Relaxed structures: P63/mmc Os(0001) on Fm-3m CdO(100)

9 cells of Os(0001) on 5 of CdO(100), with [1-100] along [001]; the film is strained by −0.4% and −4.2% in the plane and +1.1% along its normal. The learned potential PET-MAD placed the film on the substrate, for up to three pairs of terminations. DFT then relaxed up to 6 Å on each side of the interface, with the rest of the substrate held and the rest of the film rigid, and the same atoms of each slab alone.

The interface (Cd50O50Os54), relaxed in r2SCAN+rVV10:
154
Lattice="3.3274 3.3274 0 -9.9822 6.6548 0 0 0 48" pbc="T T F"
Cd -1.663 1.662 6.738
O -3.328 3.326 6.73
O 0 3.326 6.73
O 3.327 3.326 6.73
Cd -4.99 4.989 6.738
Cd -1.663 4.989 6.738
O -6.655 6.654 6.73
O -3.328 6.654 6.73
Cd -8.318 8.317 6.738
Cd -4.99 8.317 6.738
O -1.668 1.662 9.074
O 1.66 1.662 9.074
Cd -3.33 3.325 9.062
Cd -0.003 3.325 9.062
Cd 3.325 3.325 9.062
O -4.995 4.989 9.074
O -1.668 4.989 9.074
Cd -6.657 6.652 9.062
Cd -3.33 6.652 9.062
O -4.995 8.317 9.074
O 0 0 11.402
Cd -1.664 1.664 11.402
Cd 1.664 1.664 11.402
O -3.327 3.327 11.402
O 0 3.327 11.402
Cd -4.991 4.991 11.402
Cd -1.664 4.991 11.402
O -6.655 6.655 11.402
O -3.327 6.655 11.402
Cd -4.991 8.319 11.402
Cd 0 0 13.755
O -1.664 1.664 13.755
O 1.664 1.664 13.755
Cd -3.327 3.327 13.755
Cd 0 3.327 13.755
O -4.991 4.991 13.755
O -1.664 4.991 13.755
Cd -6.655 6.655 13.755
Cd -3.327 6.655 13.755
O -4.991 8.319 13.755
O 0 0 16.108
Cd -1.664 1.664 16.108
Cd 1.664 1.664 16.108
O -3.327 3.327 16.108
O 0 3.327 16.108
Cd -4.991 4.991 16.108
Cd -1.664 4.991 16.108
O -6.655 6.655 16.108
O -3.327 6.655 16.108
Cd -4.991 8.319 16.108
Cd 0 0 18.46
O -1.664 1.664 18.46
O 1.664 1.664 18.46
Cd -3.327 3.327 18.46
Cd 0 3.327 18.46
O -4.991 4.991 18.46
O -1.664 4.991 18.46
Cd -6.655 6.655 18.46
Cd -3.327 6.655 18.46
O -4.991 8.319 18.46
O 0 0 20.813
Cd -1.664 1.664 20.813
Cd 1.664 1.664 20.813
O -3.327 3.327 20.813
O 0 3.327 20.813
Cd -4.991 4.991 20.813
Cd -1.664 4.991 20.813
O -6.655 6.655 20.813
O -3.327 6.655 20.813
Cd -4.991 8.319 20.813
Cd 0 0 23.166
O -1.664 1.664 23.166
O 1.664 1.664 23.166
Cd -3.327 3.327 23.166
Cd 0 3.327 23.166
O -4.991 4.991 23.166
O -1.664 4.991 23.166
Cd -6.655 6.655 23.166
Cd -3.327 6.655 23.166
O -4.991 8.319 23.166
Cd -1.667 1.673 25.454
Cd 1.666 1.669 25.493
O -3.324 3.333 25.513
O 0.042 3.29 25.524
Cd -4.983 4.989 25.454
Cd -1.66 4.996 25.508
O -3.365 6.698 25.524
Cd -4.987 8.321 25.493
O -6.7 6.706 25.559
O -6.604 9.938 25.558
O -1.649 1.657 27.7
O -5 5.009 27.699
Cd -0.037 0.053 27.835
Cd -0.003 3.343 27.817
Cd -6.606 6.62 27.836
Cd -3.313 6.654 27.817
Cd -3.32 3.338 27.866
O -1.655 5.003 27.872
O -8.208 8.227 28.196
O -5.089 8.432 28.197
Os -1.646 5.016 30.39
Os -7.963 7.992 30.38
Os -5.325 8.684 30.383
Os -0.575 0.595 30.529
Os -2.376 2.408 30.48
Os 0.19 3.171 30.546
Os -4.261 4.288 30.477
Os -6.07 6.093 30.532
Os -3.494 6.855 30.545
Os -2.749 3.916 32.548
Os -9.026 6.867 32.537
Os -6.453 7.622 32.54
Os -0.906 2.06 32.627
Os 1.687 2.789 32.594
Os -0.172 4.654 32.578
Os -7.203 5.024 32.593
Os -4.602 5.758 32.627
Os -2.011 6.493 32.577
Os -0.535 0.572 34.758
Os -2.395 2.428 34.762
Os 0.204 3.17 34.766
Os -4.237 4.269 34.763
Os -1.652 5.013 34.759
Os -6.092 6.129 34.758
Os -3.495 6.869 34.767
Os -7.934 7.964 34.755
Os -5.354 8.712 34.757
Os -0.915 2.053 36.977
Os 1.673 2.792 36.977
Os -2.764 3.901 36.977
Os -0.176 4.641 36.977
Os -7.2 5.011 36.977
Os -4.613 5.75 36.977
Os -2.025 6.489 36.977
Os -9.049 6.859 36.977
Os -6.461 7.598 36.977
Os -0.551 0.568 39.179
Os -2.4 2.416 39.179
Os 0.188 3.155 39.179
Os -4.248 4.265 39.179
Os -1.66 5.004 39.179
Os -6.097 6.113 39.179
Os -3.509 6.853 39.179
Os -7.945 7.962 39.179
Os -5.357 8.701 39.179
Os -0.904 2.066 41.293
Os 1.684 2.805 41.293
Os -2.752 3.914 41.293
Os -0.164 4.654 41.293
Os -7.189 5.023 41.293
Os -4.601 5.763 41.293
Os -2.013 6.502 41.293
Os -9.037 6.872 41.293
Os -6.449 7.611 41.293

The strained slab of P63/mmc Os(0001) alone (Os54), relaxed in r2SCAN+rVV10:
54
Lattice="3.3274 3.3274 0 -9.9822 6.6548 0 0 0 24" pbc="T T F"
Os -0.516 0.613 6.589
Os -2.365 2.461 6.589
Os 0.223 3.2 6.589
Os -4.213 4.31 6.589
Os -1.625 5.049 6.589
Os -6.062 6.158 6.589
Os -3.474 6.898 6.589
Os -7.91 8.007 6.589
Os -5.322 8.746 6.589
Os -0.876 2.098 8.694
Os 1.712 2.838 8.694
Os -2.724 3.947 8.694
Os -0.136 4.686 8.694
Os -7.161 5.056 8.694
Os -4.573 5.795 8.694
Os -1.985 6.535 8.694
Os -9.009 6.904 8.694
Os -6.421 7.644 8.694
Os -0.514 0.611 10.872
Os -2.363 2.459 10.872
Os 0.225 3.199 10.872
Os -4.211 4.308 10.872
Os -1.623 5.047 10.872
Os -6.06 6.157 10.872
Os -3.472 6.896 10.872
Os -7.908 8.005 10.872
Os -5.32 8.745 10.872
Os -0.891 2.082 13.088
Os 1.697 2.821 13.088
Os -2.739 3.93 13.088
Os -0.151 4.67 13.088
Os -7.176 5.04 13.088
Os -4.588 5.779 13.088
Os -2 6.519 13.088
Os -9.024 6.888 13.088
Os -6.436 7.628 13.088
Os -0.527 0.597 15.29
Os -2.375 2.445 15.29
Os 0.213 3.185 15.29
Os -4.224 4.294 15.29
Os -1.636 5.033 15.29
Os -6.072 6.142 15.29
Os -3.484 6.882 15.29
Os -7.921 7.991 15.29
Os -5.333 8.73 15.29
Os -0.879 2.095 17.404
Os 1.709 2.834 17.404
Os -2.727 3.943 17.404
Os -0.14 4.683 17.404
Os -7.164 5.052 17.404
Os -4.576 5.792 17.404
Os -1.988 6.531 17.404
Os -9.013 6.901 17.404
Os -6.425 7.64 17.404
